Relaxed structures from a DFT study of RuF adsorbed on Al-terminated RuAl(100)

They can include metastable forms and reference structures, such as a clean host or a free molecule. Learned potentials proposed many of the starting structures, and made any amorphous part.

A slab (Al48FRu37), relaxed in rev-vdW-DF2 with the first 48 atoms held:
86
Lattice="10.7907 0 0 -4.1503 9.9606 0 0 0 25" pbc="T T F"
Al 0 0 6
Al 4.15 0.83 6
Al 8.3 1.66 6
Al 1.66 2.49 6
Al 5.81 3.32 6
Al -0.83 4.15 6
Al 3.32 4.98 6
Al 7.471 5.81 6
Al 0.83 6.64 6
Al 4.98 7.471 6
Al -1.66 8.3 6
Al 2.49 9.131 6
Ru 2.075 0.415 7.496
Ru 6.225 1.245 7.496
Ru -0.415 2.075 7.496
Ru 3.735 2.905 7.496
Ru 7.886 3.735 7.496
Ru 1.245 4.565 7.496
Ru 5.395 5.395 7.496
Ru -1.245 6.225 7.496
Ru 2.905 7.056 7.496
Ru 7.055 7.886 7.496
Ru 0.415 8.716 7.496
Ru 4.565 9.546 7.496
Al 0 0 8.993
Al 4.15 0.83 8.993
Al 8.3 1.66 8.993
Al 1.66 2.49 8.993
Al 5.81 3.32 8.993
Al -0.83 4.15 8.993
Al 3.32 4.98 8.993
Al 7.471 5.81 8.993
Al 0.83 6.64 8.993
Al 4.98 7.471 8.993
Al -1.66 8.3 8.993
Al 2.49 9.131 8.993
Ru 2.075 0.415 10.489
Ru 6.225 1.245 10.489
Ru -0.415 2.075 10.489
Ru 3.735 2.905 10.489
Ru 7.886 3.735 10.489
Ru 1.245 4.565 10.489
Ru 5.395 5.395 10.489
Ru -1.245 6.225 10.489
Ru 2.905 7.056 10.489
Ru 7.055 7.886 10.489
Ru 0.415 8.716 10.489
Ru 4.565 9.546 10.489
Al 10.782 0.004 11.976
Al 4.156 0.83 11.969
Al 8.304 1.671 11.985
Al 1.656 2.494 11.971
Al 5.815 3.327 11.977
Al -0.831 4.131 11.981
Al 3.32 4.979 11.97
Al 7.47 5.802 11.976
Al 0.843 6.646 11.976
Al 4.975 7.472 11.974
Al -1.658 8.298 11.982
Al 2.478 9.132 11.975
Ru 7.04 7.881 13.417
Ru 2.07 0.406 13.491
Ru 6.225 1.255 13.53
Ru 3.734 2.905 13.537
Ru 1.246 4.562 13.532
Ru 5.397 5.426 13.523
Ru -1.244 6.226 13.499
Ru 2.938 7.065 13.529
Ru 4.569 9.523 13.527
Ru -0.405 2.04 13.564
Ru 7.886 3.767 13.567
Ru 0.388 8.711 13.553
Al 4.143 0.826 14.792
Al 8.302 1.647 14.793
Al 1.663 2.472 14.798
Al 5.808 3.353 14.794
Al -0.826 4.148 14.798
Al 3.329 4.993 14.789
Al 0.853 6.645 14.783
Al 2.483 9.129 14.788
Al 7.454 5.906 14.915
Al 6.662 9.863 14.913
Al -1.684 8.295 14.958
Al 4.99 7.473 15.072
Ru 7.188 7.91 16.316
F 4.656 7.404 16.791

A slab (Al48FRu37), relaxed in rev-vdW-DF2 with the first 48 atoms held:
86
Lattice="10.7907 0 0 -4.1503 9.9606 0 0 0 25" pbc="T T F"
Al 0 0 6
Al 4.15 0.83 6
Al 8.3 1.66 6
Al 1.66 2.49 6
Al 5.81 3.32 6
Al -0.83 4.15 6
Al 3.32 4.98 6
Al 7.471 5.81 6
Al 0.83 6.64 6
Al 4.98 7.471 6
Al -1.66 8.3 6
Al 2.49 9.131 6
Ru 2.075 0.415 7.496
Ru 6.225 1.245 7.496
Ru -0.415 2.075 7.496
Ru 3.735 2.905 7.496
Ru 7.886 3.735 7.496
Ru 1.245 4.565 7.496
Ru 5.395 5.395 7.496
Ru -1.245 6.225 7.496
Ru 2.905 7.056 7.496
Ru 7.055 7.886 7.496
Ru 0.415 8.716 7.496
Ru 4.565 9.546 7.496
Al 0 0 8.993
Al 4.15 0.83 8.993
Al 8.3 1.66 8.993
Al 1.66 2.49 8.993
Al 5.81 3.32 8.993
Al -0.83 4.15 8.993
Al 3.32 4.98 8.993
Al 7.471 5.81 8.993
Al 0.83 6.64 8.993
Al 4.98 7.471 8.993
Al -1.66 8.3 8.993
Al 2.49 9.131 8.993
Ru 2.075 0.415 10.489
Ru 6.225 1.245 10.489
Ru -0.415 2.075 10.489
Ru 3.735 2.905 10.489
Ru 7.886 3.735 10.489
Ru 1.245 4.565 10.489
Ru 5.395 5.395 10.489
Ru -1.245 6.225 10.489
Ru 2.905 7.056 10.489
Ru 7.055 7.886 10.489
Ru 0.415 8.716 10.489
Ru 4.565 9.546 10.489
Al 4.141 0.855 11.971
Al 8.308 1.657 11.976
Al 1.659 2.513 11.987
Al 5.805 3.325 11.976
Al -0.825 4.145 11.976
Al 3.321 4.957 11.987
Al 7.463 5.813 11.976
Al 0.839 6.615 11.971
Al 5.003 7.478 11.987
Al -1.687 8.3 11.971
Al 2.517 9.132 11.971
Al 6.619 9.953 11.987
Ru 0.415 8.716 13.347
Ru 2.074 0.416 13.498
Ru 6.219 1.235 13.49
Ru -0.42 2.079 13.54
Ru 7.886 3.735 13.541
Ru 5.4 5.392 13.54
Ru -1.239 6.235 13.49
Ru 2.906 7.055 13.498
Ru 3.741 2.863 13.581
Ru 1.239 4.608 13.582
Ru 7.097 7.896 13.581
Ru 4.524 9.535 13.582
Al -0.001 0.003 14.803
Al 8.277 1.652 14.804
Al 1.656 2.49 14.803
Al 5.812 3.295 14.804
Al -0.832 4.175 14.804
Al 3.324 4.98 14.803
Al 7.494 5.819 14.804
Al 4.981 7.467 14.803
Al 4.176 0.7 14.939
Al 0.804 6.77 14.939
Al -1.53 8.327 14.939
Al 2.36 9.104 14.939
Ru 0.415 8.716 16.413
F 0.419 8.718 18.315

A slab (Al48FRu37), relaxed in rev-vdW-DF2 with the first 48 atoms held:
86
Lattice="10.7907 0 0 -4.1503 9.9606 0 0 0 25" pbc="T T F"
Al 0 0 6
Al 4.15 0.83 6
Al 8.3 1.66 6
Al 1.66 2.49 6
Al 5.81 3.32 6
Al -0.83 4.15 6
Al 3.32 4.98 6
Al 7.471 5.81 6
Al 0.83 6.64 6
Al 4.98 7.471 6
Al -1.66 8.3 6
Al 2.49 9.131 6
Ru 2.075 0.415 7.496
Ru 6.225 1.245 7.496
Ru -0.415 2.075 7.496
Ru 3.735 2.905 7.496
Ru 7.886 3.735 7.496
Ru 1.245 4.565 7.496
Ru 5.395 5.395 7.496
Ru -1.245 6.225 7.496
Ru 2.905 7.056 7.496
Ru 7.055 7.886 7.496
Ru 0.415 8.716 7.496
Ru 4.565 9.546 7.496
Al 0 0 8.993
Al 4.15 0.83 8.993
Al 8.3 1.66 8.993
Al 1.66 2.49 8.993
Al 5.81 3.32 8.993
Al -0.83 4.15 8.993
Al 3.32 4.98 8.993
Al 7.471 5.81 8.993
Al 0.83 6.64 8.993
Al 4.98 7.471 8.993
Al -1.66 8.3 8.993
Al 2.49 9.131 8.993
Ru 2.075 0.415 10.489
Ru 6.225 1.245 10.489
Ru -0.415 2.075 10.489
Ru 3.735 2.905 10.489
Ru 7.886 3.735 10.489
Ru 1.245 4.565 10.489
Ru 5.395 5.395 10.489
Ru -1.245 6.225 10.489
Ru 2.905 7.056 10.489
Ru 7.055 7.886 10.489
Ru 0.415 8.716 10.489
Ru 4.565 9.546 10.489
Al 4.154 0.827 11.971
Al 8.297 1.649 11.985
Al 1.654 2.49 11.969
Al 5.82 3.316 11.976
Al -0.818 4.149 11.975
Al 3.318 4.983 11.981
Al 7.475 5.809 11.974
Al 0.817 6.635 11.975
Al 4.98 7.479 11.976
Al -1.66 8.302 11.97
Al 2.491 9.149 11.98
Al 6.636 9.954 11.977
Ru 5.41 5.4 13.416
Ru 2.076 0.415 13.536
Ru -0.415 2.066 13.53
Ru 3.74 2.914 13.491
Ru 7.882 3.758 13.527
Ru -1.277 6.216 13.529
Ru 2.904 7.055 13.499
Ru 7.054 7.855 13.523
Ru 0.415 8.719 13.531
Ru 6.216 1.28 13.564
Ru 1.273 4.569 13.553
Ru 4.565 9.514 13.567
Al 4.148 0.848 14.798
Al 8.299 1.673 14.793
Al 1.667 2.494 14.791
Al -0.823 4.152 14.788
Al 0.807 6.636 14.783
Al -1.669 8.288 14.788
Al 2.486 9.133 14.798
Al 6.643 9.928 14.794
Al 5.789 3.418 14.913
Al 4.997 7.375 14.915
Al 3.344 4.986 14.957
Al 7.461 5.808 15.072
Ru 5.262 5.37 16.316
F 7.798 5.877 16.79
